Relaxed surfaces of Zr4C2O (C2/m)

Miller indices refer to the conventional cell with roughly a = 12.4 Å, b = 3.3 Å, c = 5.7 Å, beta = 117.4°. A slab's termination, or an adsorbate's site, needn't be the most stable one. Unless it was free, the lattice is the bulk crystal's, which may come from another functional.

A (100) slab (8 C, 4 O and 16 Zr atoms), relaxed in r2SCAN:
28
Lattice="3.2779 0 0 0 11.3708 0 0 0 25.9193" pbc="T T F"
O 0 0.004 7.813
Zr 1.639 0.85 8.933
Zr 0 3.896 8.953
Zr 1.639 6.656 8.991
Zr 0 9.614 8.973
C 1.639 2.861 10.058
C 1.639 8.562 10.136
C 0 5.732 10.234
C 0 0.028 10.433
Zr 0 1.971 11.491
Zr 1.639 4.742 11.513
Zr 0 7.639 11.529
Zr 1.639 10.407 11.572
O 1.639 2.92 12.925
O 1.639 8.543 12.994
Zr 1.639 1.056 14.348
Zr 0 3.824 14.39
Zr 1.639 6.722 14.406
Zr 0 9.492 14.429
C 0 0.065 15.486
C 0 5.731 15.686
C 1.639 2.901 15.783
C 1.639 8.602 15.861
Zr 0 1.85 16.947
Zr 1.639 4.808 16.928
Zr 0 7.568 16.966
Zr 1.639 10.614 16.987
O 0 0.089 18.106

A (100) slab with F added as an adsorbate (16 C, 1 F, 8 O and 32 Zr atoms), relaxed in r2SCAN with the first 30 atoms held:
57
Lattice="6.5558 0 0 0 11.3708 0 0 0 25.9193" pbc="T T F"
O 0 0.004 6.563
O 3.278 0.004 6.563
Zr 1.639 0.85 7.683
Zr 4.917 0.85 7.683
Zr 0 3.896 7.703
Zr 3.278 3.896 7.703
Zr 1.639 6.656 7.741
Zr 4.917 6.656 7.741
Zr 0 9.614 7.723
Zr 3.278 9.614 7.723
C 1.639 2.861 8.808
C 4.917 2.861 8.808
C 1.639 8.562 8.886
C 4.917 8.562 8.886
C 0 5.732 8.984
C 3.278 5.732 8.984
C 0 0.028 9.183
C 3.278 0.028 9.183
Zr 0 1.971 10.241
Zr 3.278 1.971 10.241
Zr 1.639 4.742 10.263
Zr 4.917 4.742 10.263
Zr 0 7.639 10.279
Zr 3.278 7.639 10.279
Zr 1.639 10.407 10.322
Zr 4.917 10.407 10.322
O 1.639 2.92 11.675
O 4.917 2.92 11.675
O 1.639 8.543 11.744
O 4.917 8.543 11.744
Zr 1.612 1.06 13.123
Zr 4.944 1.06 13.123
Zr 3.278 3.847 13.144
Zr 0 3.856 13.114
Zr 1.612 6.743 13.164
Zr 4.943 6.743 13.164
Zr 0 9.539 13.157
Zr 3.278 9.535 13.173
C 3.278 0.097 14.235
C 0 0.059 14.422
C 3.278 5.774 14.425
C 1.633 2.93 14.524
C 4.923 2.93 14.524
C 0 5.736 14.475
C 1.637 8.621 14.564
C 4.919 8.621 14.564
Zr 3.278 1.803 15.72
Zr 0 2.014 15.657
Zr 1.627 4.833 15.697
Zr 4.929 4.833 15.697
Zr 3.278 7.557 15.689
Zr 0 7.793 15.789
Zr 1.617 10.547 15.806
Zr 4.939 10.547 15.806
O 3.278 0.019 16.88
O 0 9.607 16.859
F 0 3.845 16.982

A (100) slab (16 C, 8 O and 32 Zr atoms), relaxed in r2SCAN with the first 30 atoms held:
56
Lattice="6.5558 0 0 0 11.3708 0 0 0 25.9193" pbc="T T F"
O 0 0.004 6.563
O 3.278 0.004 6.563
Zr 1.639 0.85 7.683
Zr 4.917 0.85 7.683
Zr 0 3.896 7.703
Zr 3.278 3.896 7.703
Zr 1.639 6.656 7.741
Zr 4.917 6.656 7.741
Zr 0 9.614 7.723
Zr 3.278 9.614 7.723
C 1.639 2.861 8.808
C 4.917 2.861 8.808
C 1.639 8.562 8.886
C 4.917 8.562 8.886
C 0 5.732 8.984
C 3.278 5.732 8.984
C 0 0.028 9.183
C 3.278 0.028 9.183
Zr 0 1.971 10.241
Zr 3.278 1.971 10.241
Zr 1.639 4.742 10.263
Zr 4.917 4.742 10.263
Zr 0 7.639 10.279
Zr 3.278 7.639 10.279
Zr 1.639 10.407 10.322
Zr 4.917 10.407 10.322
O 1.639 2.92 11.675
O 4.917 2.92 11.675
O 1.639 8.543 11.744
O 4.917 8.543 11.744
Zr 1.622 1.057 13.13
Zr 4.934 1.057 13.13
Zr 0 3.847 13.125
Zr 3.278 3.834 13.15
Zr 1.614 6.745 13.16
Zr 4.941 6.745 13.16
Zr 0 9.535 13.16
Zr 3.278 9.532 13.174
C 3.278 0.089 14.242
C 0 0.067 14.43
C 3.278 5.764 14.427
C 1.642 2.92 14.53
C 4.914 2.92 14.53
C 0 5.753 14.455
C 1.634 8.618 14.56
C 4.921 8.618 14.56
Zr 0 1.989 15.648
Zr 3.278 1.819 15.743
Zr 1.627 4.849 15.685
Zr 4.929 4.849 15.685
Zr 3.278 7.574 15.685
Zr 0 7.779 15.802
Zr 1.627 10.531 15.809
Zr 4.928 10.531 15.809
O 3.278 0.018 16.879
O 0 9.608 16.858

A (31-1) slab (20 C, 10 O and 40 Zr atoms), relaxed in r2SCAN+rVV10:
70
Lattice="7.8428 0 0 0.2951 10.2639 0 0 0 27.5476" pbc="T T F"
O 0.467 10.068 8.067
Zr 7.774 6.243 8.614
Zr 2.051 8.895 8.621
C 4.244 9.203 8.604
Zr 3.707 1.174 8.656
Zr 5.794 3.812 8.658
C 0.176 4.043 8.662
C 2.134 6.668 8.672
C 5.837 1.632 8.76
Zr 6.455 9.604 8.944
Zr 0.304 1.784 9.031
Zr 2.365 4.402 8.965
Zr 4.44 6.958 9.039
O 2.033 0.465 10.026
O 6.122 5.63 9.999
Zr 1.926 6.781 11.032
Zr 5.684 1.675 11.074
Zr 7.779 4.283 11.065
Zr 4.015 9.42 11.059
C 2.252 4.48 11.215
C 6.334 9.633 11.205
C 0.113 2.02 11.3
C 4.186 7.156 11.283
Zr 4.463 4.863 11.444
Zr 2.4 2.241 11.507
Zr 6.484 7.386 11.488
Zr 0.691 10.006 11.508
O 0.334 6.066 12.53
O 4.103 0.919 12.552
Zr 2.014 4.722 13.508
Zr 4.013 7.233 13.53
Zr 6.073 9.854 13.519
Zr 7.777 2.116 13.559
C 4.3 4.956 13.73
C 0.524 10.093 13.743
C 2.155 2.487 13.818
C 6.227 7.614 13.805
Zr 2.443 0.21 14.017
Zr 4.442 2.721 14.039
Zr 6.522 5.327 13.988
Zr 0.678 7.853 14.028
O 6.121 1.378 15.018
O 2.352 6.524 14.996
Zr 4.055 5.203 16.04
Zr 6.059 7.701 16.039
Zr 7.814 0.057 16.06
Zr 1.993 2.581 16.103
C 6.343 5.424 16.248
C 2.27 0.287 16.265
C 4.204 2.963 16.333
C 0.417 8.074 16.342
Zr 4.53 0.662 16.516
Zr 6.52 3.16 16.483
Zr 0.771 5.768 16.473
Zr 2.736 8.288 16.489
O 0.334 1.814 17.549
O 4.423 6.978 17.522
Zr 2.015 0.486 18.509
Zr 6.152 5.66 18.517
Zr 4.091 3.041 18.583
Zr 0.296 8.103 18.604
C 0.619 5.811 18.787
C 4.322 0.775 18.875
Zr 6.525 1.2 18.934
C 6.279 3.4 18.886
Zr 0.661 3.631 18.89
Zr 2.748 6.269 18.892
C 2.507 8.504 18.944
Zr 4.7 8.812 18.927
O 6.284 7.639 19.481

A (11-1) slab (8 C, 4 O and 16 Zr atoms), relaxed in r2SCAN+rVV10:
28
Lattice="6.3337 0 0 -2.9841 5.6279 0 0 0 25.4153" pbc="T T F"
Zr 1.984 0.62 7.712
Zr 3.737 3.57 7.736
C 3.877 1.5 8.382
C -0.613 4.189 8.383
O -0.01 0.038 8.481
Zr 1.296 5.022 9.328
Zr -0.429 2.135 9.399
Zr 2.821 2.059 10.356
Zr -1.776 4.923 10.392
O 0.836 1.408 11.324
C 4.777 2.858 11.292
C 0.25 5.575 11.284
Zr 5.123 0.772 12.192
Zr 0.439 3.535 12.23
Zr 2.094 0.659 13.185
Zr 3.745 3.423 13.223
C 4.091 1.337 14.123
O 1.698 2.787 14.092
C -0.701 4.247 14.132
Zr 1.325 4.899 15.024
Zr -0.288 2.135 15.06
Zr 2.963 2.059 16.017
Zr -1.747 4.8 16.087
O 2.543 4.156 16.934
C 3.146 0.005 17.032
C -1.344 2.694 17.033
Zr 5.13 0.624 17.68
Zr 0.55 3.574 17.703

A (31-1) slab (10 C, 5 O and 20 Zr atoms), relaxed in r2SCAN+rVV10 with the first 14 atoms held:
35
Lattice="6.3701 0 0 -1.7238 6.3184 0 0 0 26.5482" pbc="T T F"
O 0 0 11.52
Zr 2.068 0.575 12.519
Zr 1.23 3.672 12.558
C 3.246 2.555 12.739
C 2.24 5.685 12.81
Zr 5.142 1.347 13.03
Zr 4.256 4.568 12.991
O 0.84 1.922 14.029
Zr 2.907 2.497 15.029
Zr 2.07 5.594 15.068
C 4.086 4.477 15.249
C 4.803 1.289 15.319
Zr 0.449 0.172 15.5
Zr -0.389 3.27 15.539
Zr 5.086 3.082 7.648
Zr 4.226 6.143 7.612
C 0.561 1.836 7.715
C -0.2 5.014 7.659
Zr 2.518 0.676 7.982
Zr 1.712 3.832 8.054
O 3.776 4.411 8.986
Zr 0.35 1.729 10.054
Zr -0.53 4.955 10.065
C 2.402 0.627 10.225
C 1.4 3.76 10.307
Zr 3.41 2.631 10.461
Zr 2.576 5.74 10.505
O 1.685 3.832 16.52
Zr 3.753 4.437 17.545
Zr 4.665 1.201 17.613
C 0.34 0.112 17.825
Zr 1.216 2.101 17.905
Zr 0.394 5.163 17.928
C -0.696 3.213 17.955
O 2.266 5.73 18.511

A (10-1) slab (8 C, 4 O and 16 Zr atoms), relaxed in r2SCAN+rVV10:
28
Lattice="3.2706 0 0 0 10.8855 0 0 0 25.5036" pbc="T T F"
Zr 0 1.311 7.723
Zr 0 6.822 7.803
C 1.635 2.516 8.411
O 1.635 5.378 8.459
C 1.635 8.199 8.462
Zr 0 3.954 9.314
Zr 0 9.435 9.474
Zr 1.635 1.357 10.443
Zr 1.635 6.8 10.376
C 0 2.781 11.311
C 0 8.069 11.342
O 0 10.865 11.397
Zr 1.635 9.423 12.236
Zr 1.635 3.995 12.275
Zr 0 1.426 13.228
Zr 0 6.884 13.267
O 1.635 5.442 14.107
C 1.635 2.641 14.192
C 1.635 8.238 14.162
Zr 0 4.065 15.061
Zr 0 9.507 15.127
Zr 1.635 6.872 16.03
Zr 1.635 1.467 16.189
O 0 0.044 17.044
C 0 8.108 17.042
C 0 2.906 17.093
Zr 1.635 9.485 17.701
Zr 1.635 4.111 17.78

A (001) slab (6 C, 3 O and 12 Zr atoms), relaxed in r2SCAN+rVV10 with the first 7 atoms held:
21
Lattice="3.2706 0 0 1.6353 6.1189 0 0 0 29.1643" pbc="T T F"
O 3.271 2.593 12.547
Zr 3.271 4.697 13.524
C 3.271 0.112 13.851
Zr 1.635 1.741 14.032
Zr 1.635 6.038 16.109
C 1.635 1.548 16.29
Zr 3.271 3.082 16.617
O 3.271 0.204 8.083
Zr 3.271 2.146 8.615
C 1.635 3.569 8.728
Zr 3.271 5.2 8.939
Zr 1.635 3.389 11.085
C 3.271 5.075 11.191
Zr 3.271 0.48 11.569
O 3.271 5.186 17.566
Zr 1.635 1.174 18.61
C 3.271 2.706 18.888
Zr 1.635 4.387 19.04
Zr 3.271 2.591 21.101
C 1.635 4.166 21.396
Zr 3.271 5.635 21.552

A (80-1) slab (14 C, 7 O and 28 Zr atoms), relaxed in r2SCAN+rVV10 with the first 21 atoms held:
49
Lattice="3.2706 0 0 1.6353 20.6312 0 0 0 26.6148" pbc="T T F"
Zr 3.271 8.012 11.274
C 1.635 12.972 11.333
Zr 3.271 17.809 11.27
O 1.635 1.261 11.63
C 3.271 10.182 11.928
Zr 1.635 5.345 11.991
Zr 1.635 15.143 11.987
Zr 3.271 2.538 12.771
C 1.635 7.499 12.83
Zr 3.271 12.336 12.767
O 3.271 16.42 13.127
C 3.271 4.709 13.425
Zr 1.635 9.669 13.484
Zr 3.271 20.503 13.487
C 1.635 2.026 14.327
Zr 3.271 6.863 14.264
Zr 1.635 17.697 14.267
O 3.271 10.946 14.624
C 1.635 19.867 14.921
Zr 1.635 4.196 14.981
Zr 3.271 15.03 14.984
Zr 3.271 1.438 7.683
Zr 3.271 19.072 8.326
C 3.271 3.4 8.587
C 1.635 0.615 8.895
Zr 1.635 16.323 9.014
Zr 3.271 5.445 9.316
C 1.635 18.469 9.745
Zr 3.271 13.512 9.831
Zr 1.635 2.777 9.916
O 1.635 6.864 10.016
C 3.271 15.665 10.396
Zr 3.271 0.016 10.499
Zr 1.635 10.854 10.54
Zr 3.271 1.329 15.766
Zr 1.635 12.197 15.796
C 3.271 17.191 15.898
O 3.271 5.372 16.238
C 1.635 14.342 16.338
Zr 3.271 9.434 16.351
Zr 3.271 19.426 16.544
Zr 1.635 6.777 16.933
Zr 1.635 16.432 17.267
O 0 -0.002 17.369
C 3.271 11.618 17.407
C 1.635 8.817 17.677
Zr 3.271 13.878 18.002
Zr 1.635 10.765 18.593
O 1.635 15.016 18.842

A (60-1) slab (24 C, 12 O and 48 Zr atoms), relaxed in r2SCAN+rVV10:
84
Lattice="3.2706 0 0 0 30.4636 0 0 0 27.2507" pbc="T T F"
Zr 0 0.422 7.656
Zr 1.635 15.684 7.657
O 0 26.683 7.845
C 0 2.442 8.358
C 1.635 17.703 8.37
Zr 0 12.803 8.538
Zr 1.635 27.893 8.574
Zr 0 4.544 8.828
Zr 1.635 19.797 8.844
C 1.635 30.186 8.94
C 0 15.002 8.959
O 1.635 6.015 9.374
O 0 21.248 9.407
Zr 1.635 10.128 9.476
Zr 0 25.427 9.54
Zr 1.635 1.976 9.761
Zr 0 17.216 9.775
C 1.635 12.315 10.01
C 0 27.594 10.282
Zr 0 7.289 10.494
Zr 1.635 22.554 10.522
Zr 1.635 14.542 10.613
Zr 0 29.775 10.609
C 0 9.556 10.882
C 1.635 24.82 10.984
Zr 1.635 4.726 11.505
Zr 0 19.975 11.52
O 1.635 0.632 11.65
Zr 0 11.823 11.577
O 0 15.87 11.644
Zr 1.635 27.067 11.709
C 1.635 6.973 12.084
C 0 22.222 12.116
Zr 1.635 9.225 12.522
Zr 0 2.033 12.636
Zr 1.635 17.27 12.631
Zr 0 24.453 12.595
C 0 4.268 13.029
C 1.635 19.505 13.033
O 0 10.62 13.547
Zr 0 6.514 13.591
Zr 0 14.687 13.628
Zr 1.635 21.743 13.623
O 1.635 25.81 13.704
Zr 1.635 29.916 13.659
C 1.635 1.699 14.222
C 0 16.925 14.217
Zr 1.635 3.933 14.615
Zr 0 19.16 14.62
Zr 1.635 11.977 14.656
Zr 0 27.206 14.728
C 1.635 14.208 15.134
C 0 29.457 15.166
Zr 0 9.363 15.542
O 0 5.334 15.601
O 1.635 20.561 15.606
Zr 0 1.241 15.746
Zr 1.635 16.455 15.731
Zr 1.635 24.607 15.673
C 0 11.61 16.267
C 1.635 26.874 16.369
Zr 1.635 6.655 16.642
Zr 0 21.888 16.638
Zr 0 13.876 16.728
Zr 1.635 29.141 16.757
C 1.635 8.836 16.968
C 0 24.115 17.241
Zr 0 3.991 17.49
Zr 1.635 19.214 17.476
Zr 1.635 11.003 17.71
O 1.635 15.182 17.844
Zr 0 26.302 17.775
O 0 30.415 17.876
C 0 6.244 18.31
C 1.635 21.428 18.292
Zr 1.635 1.422 18.423
Zr 0 16.633 18.406
Zr 0 8.537 18.677
Zr 1.635 23.627 18.712
C 1.635 3.524 18.893
C 0 18.727 18.881
O 1.635 9.747 19.406
Zr 1.635 5.545 19.594
Zr 0 20.746 19.594

A (203) slab (32 C, 16 O and 64 Zr atoms), relaxed in r2SCAN+rVV10:
112
Lattice="3.2706 0 0 0 43.0984 0 0 0 26.4649" pbc="T T F"
C 1.635 4.071 7.69
Zr 0 5.657 7.75
C 0 25.462 7.816
Zr 1.635 27.028 7.792
Zr 0 2.551 7.916
Zr 1.635 23.95 8.035
O 0 0.52 8.254
C 0 33.399 8.52
C 1.635 11.929 8.6
Zr 1.635 34.959 8.665
Zr 0 13.484 8.771
Zr 1.635 31.867 8.799
Zr 0 10.388 8.85
Zr 1.635 42.381 8.998
O 1.635 37.16 9.079
C 0 40.728 9.135
O 0 15.665 9.19
Zr 0 20.862 9.15
C 1.635 19.255 9.266
Zr 1.635 39.269 9.397
Zr 0 17.762 9.52
C 0 5.91 9.9
Zr 1.635 7.466 9.918
C 1.635 27.404 9.935
Zr 0 28.956 9.926
Zr 1.635 4.222 10.093
Zr 0 25.72 10.175
O 0 31.193 10.321
O 1.635 9.697 10.35
Zr 0 36.677 10.692
Zr 1.635 15.185 10.825
Zr 0 33.467 10.934
C 1.635 35.066 10.9
Zr 1.635 11.96 11.019
C 0 13.566 11.004
Zr 0 1.363 11.082
C 1.635 42.878 11.131
Zr 1.635 22.92 11.2
C 0 21.331 11.318
Zr 0 41.181 11.473
O 0 3.71 11.649
Zr 1.635 19.675 11.617
O 1.635 25.253 11.754
Zr 0 9.217 12.03
Zr 1.635 30.748 12.016
Zr 0 5.983 12.211
C 1.635 7.577 12.199
Zr 1.635 27.525 12.247
C 0 29.114 12.209
Zr 1.635 38.593 12.845
C 0 37.037 12.926
Zr 0 17.065 12.991
C 1.635 15.506 13.066
Zr 1.635 35.409 13.121
Zr 1.635 3.182 13.232
Zr 0 13.876 13.233
O 1.635 40.857 13.161
O 0 19.299 13.304
Zr 0 24.747 13.344
C 0 1.552 13.399
C 1.635 23.119 13.539
Zr 1.635 43.091 13.474
Zr 0 21.563 13.62
Zr 0 32.631 14.218
C 0 9.481 14.266
Zr 1.635 11.075 14.253
C 1.635 31.042 14.256
Zr 1.635 7.841 14.435
Zr 0 29.408 14.448
O 0 34.903 14.711
O 1.635 13.347 14.816
Zr 0 40.481 14.848
Zr 1.635 18.975 14.991
C 1.635 38.825 15.147
C 0 17.278 15.334
Zr 0 37.236 15.265
Zr 0 5.097 15.446
Zr 1.635 15.695 15.383
C 1.635 3.491 15.461
Zr 1.635 26.689 15.531
Zr 0 1.872 15.64
C 0 25.09 15.565
Zr 1.635 23.479 15.773
O 0 7.36 16.114
O 1.635 28.963 16.144
Zr 1.635 34.436 16.29
Zr 0 12.835 16.372
Zr 0 9.592 16.547
Zr 1.635 31.2 16.539
C 0 32.752 16.53
C 1.635 11.147 16.564
Zr 1.635 42.394 16.945
Zr 0 20.887 17.068
C 0 40.901 17.199
O 1.635 1.393 17.274
C 1.635 19.428 17.33
Zr 1.635 39.294 17.315
O 0 22.996 17.386
Zr 0 17.775 17.467
Zr 1.635 6.669 17.614
Zr 1.635 3.574 17.694
Zr 0 28.289 17.665
Zr 0 25.197 17.8
C 0 5.128 17.865
C 1.635 26.757 17.945
O 1.635 16.537 18.21
Zr 0 36.206 18.43
Zr 1.635 14.506 18.549
C 1.635 34.695 18.649
Zr 1.635 11.401 18.714
Zr 0 33.128 18.672
C 0 12.987 18.775

A (60-1) slab (12 C, 6 O and 24 Zr atoms), relaxed in r2SCAN+rVV10 with the first 17 atoms held:
42
Lattice="3.2706 0 0 1.6353 15.2318 0 0 0 27.2507" pbc="T T F"
O 1.635 0.667 11.598
Zr 1.635 4.766 11.555
Zr 3.271 11.799 11.641
C 1.635 6.992 12.179
Zr 3.271 2.05 12.607
Zr 1.635 9.216 12.616
C 3.271 4.274 13.045
O 3.271 10.599 13.625
Zr 3.271 14.699 13.582
Zr 3.271 6.5 13.668
C 1.635 1.693 14.206
Zr 1.635 3.917 14.644
Zr 1.635 11.982 14.634
C 1.635 14.206 15.072
Zr 3.271 9.399 15.61
Zr 3.271 1.2 15.696
O 3.271 5.3 15.653
Zr 3.271 0.431 7.629
O 1.635 11.411 7.808
C 3.271 2.458 8.344
Zr 3.271 12.639 8.527
Zr 3.271 4.555 8.879
C 3.271 14.943 8.9
O 1.635 6.022 9.446
Zr 1.635 10.164 9.511
Zr 1.635 1.981 9.731
C 1.635 12.347 10.224
Zr 3.271 7.311 10.562
Zr 1.635 14.529 10.565
C 3.271 9.559 10.96
C 3.271 11.647 16.287
Zr 1.635 6.656 16.646
Zr 3.271 13.897 16.677
C 1.635 8.898 17.195
Zr 3.271 3.972 17.501
Zr 1.635 11.087 17.703
O 1.635 15.148 17.805
C 3.271 6.217 18.306
Zr 1.635 1.394 18.386
Zr 3.271 8.429 18.672
C 1.635 3.489 18.897
Zr 1.635 5.524 19.599

A (510) slab (24 C, 12 O and 48 Zr atoms), relaxed in r2SCAN+rVV10:
84
Lattice="5.6742 0 0 0.0816 19.6448 0 0 0 25.8737" pbc="T T F"
O 5.612 0.402 7.649
Zr 3.801 12.267 7.845
Zr 0.891 2.296 7.946
C 0.164 4.412 8.15
C 3.064 14.277 8.136
Zr 4.658 6.198 8.229
Zr 1.861 16.064 8.264
Zr 3.875 0.897 8.726
Zr 0.93 10.719 8.666
C 2.824 2.855 8.829
C 5.663 12.704 8.791
O 2.888 7.021 9.241
O 0.092 16.888 9.234
Zr 1.966 4.95 9.262
Zr 4.849 14.831 9.268
Zr 0.968 19.13 9.544
Zr 3.783 9.205 9.573
C 2.849 11.358 9.641
C 5.677 1.649 9.93
Zr 1.87 13.487 9.928
Zr 4.695 3.684 9.985
Zr 1.026 7.851 10.429
C 5.7 9.913 10.507
Zr 3.901 17.713 10.453
C 2.833 0.101 10.582
Zr 1.918 2.208 10.925
Zr 4.747 12.02 10.853
O 2.897 4.317 11.247
O 0.088 14.127 11.212
Zr 3.818 6.493 11.396
Zr 1.022 16.34 11.394
C 2.889 8.633 11.562
C 0.102 18.466 11.595
Zr 1.894 10.682 11.661
Zr 4.708 0.863 11.763
Zr 3.918 14.983 12.346
Zr 1.047 5.15 12.369
C 0.058 7.193 12.381
C 2.933 17.024 12.396
Zr 4.812 9.317 12.583
Zr 2.016 19.139 12.622
O 0.079 11.475 12.881
O 2.88 1.656 12.993
Zr 3.822 3.814 13.29
Zr 1.026 13.637 13.251
C 2.902 5.938 13.493
Zr 1.912 7.982 13.505
C 0.108 15.752 13.478
Zr 4.797 17.793 13.528
Zr 3.926 12.268 14.111
Zr 1.065 2.45 14.213
C 0.07 4.498 14.311
C 2.939 14.31 14.278
Zr 4.816 6.638 14.478
Zr 2.02 16.436 14.48
O 0.062 8.814 14.627
O 2.953 18.649 14.662
Zr 1.042 10.923 14.949
Zr 3.887 1.112 15.021
C 0.127 13.03 15.292
C 2.934 3.218 15.367
Zr 1.934 5.28 15.445
Zr 4.814 15.063 15.421
Zr 3.938 9.447 15.889
C 2.957 11.482 15.943
Zr 1.171 19.289 15.946
C 0.111 1.773 16.233
Zr 4.851 3.926 16.301
Zr 2.073 13.646 16.329
O 0.072 6.111 16.633
Zr 0.993 8.181 16.612
O 2.949 15.888 16.639
Zr 3.866 17.945 16.606
C 0.135 10.276 17.045
C 2.97 0.427 17.082
Zr 4.758 12.234 17.147
Zr 2.029 2.412 17.207
Zr 3.975 6.933 17.645
Zr 1.18 16.712 17.61
C 2.795 8.719 17.724
C 5.651 18.499 17.738
Zr 2.068 10.835 17.927
Zr 4.833 0.865 18.028
O 3.022 12.73 18.224

A (203) slab (16 C, 8 O and 32 Zr atoms), relaxed in r2SCAN+rVV10 with the first 21 atoms held:
56
Lattice="3.2706 0 0 1.6353 21.5492 0 0 0 26.2551" pbc="T T F"
Zr 3.271 1.429 11.342
C 3.271 21.41 11.384
Zr 1.635 19.784 11.59
O 3.271 3.703 11.799
Zr 3.271 9.171 12.009
C 1.635 7.545 12.215
Zr 3.271 5.977 12.256
C 1.635 15.461 12.817
Zr 3.271 17.03 12.776
Zr 3.271 13.836 13.023
O 3.271 19.303 13.232
Zr 1.635 3.222 13.442
C 3.271 1.596 13.648
Zr 1.635 0.028 13.689
C 3.271 9.512 14.25
Zr 1.635 11.081 14.209
Zr 1.635 7.887 14.456
O 1.635 13.355 14.666
Zr 1.635 18.822 14.875
Zr 1.635 15.629 15.122
C 3.271 17.197 15.081
C 1.635 4.004 7.792
Zr 3.271 5.591 7.815
Zr 3.271 2.489 8.034
O 3.271 0.462 8.181
C 1.635 11.83 8.461
Zr 3.271 13.403 8.588
Zr 3.271 10.297 8.752
O 3.271 15.673 9.048
Zr 3.271 20.937 9.143
C 1.635 19.272 9.275
Zr 3.271 17.802 9.463
Zr 1.635 7.411 9.932
C 3.271 5.849 9.963
Zr 1.635 4.185 10.195
O 1.635 9.634 10.306
Zr 1.635 15.118 10.596
C 3.271 13.504 10.81
Zr 1.635 11.904 10.866
Zr 3.271 5.147 15.595
C 1.635 3.539 15.656
Zr 3.271 1.922 15.868
O 3.271 7.428 16.161
Zr 3.271 12.884 16.263
Zr 3.271 9.66 16.537
C 1.635 11.214 16.51
Zr 3.271 20.79 17.03
C 1.635 19.275 17.224
Zr 3.271 17.653 17.284
O 1.635 1.372 17.428
Zr 1.635 6.742 17.704
Zr 1.635 3.638 17.875
C 3.271 5.213 17.997
Zr 1.635 14.652 18.4
C 3.271 13.146 18.62
Zr 1.635 11.583 18.655
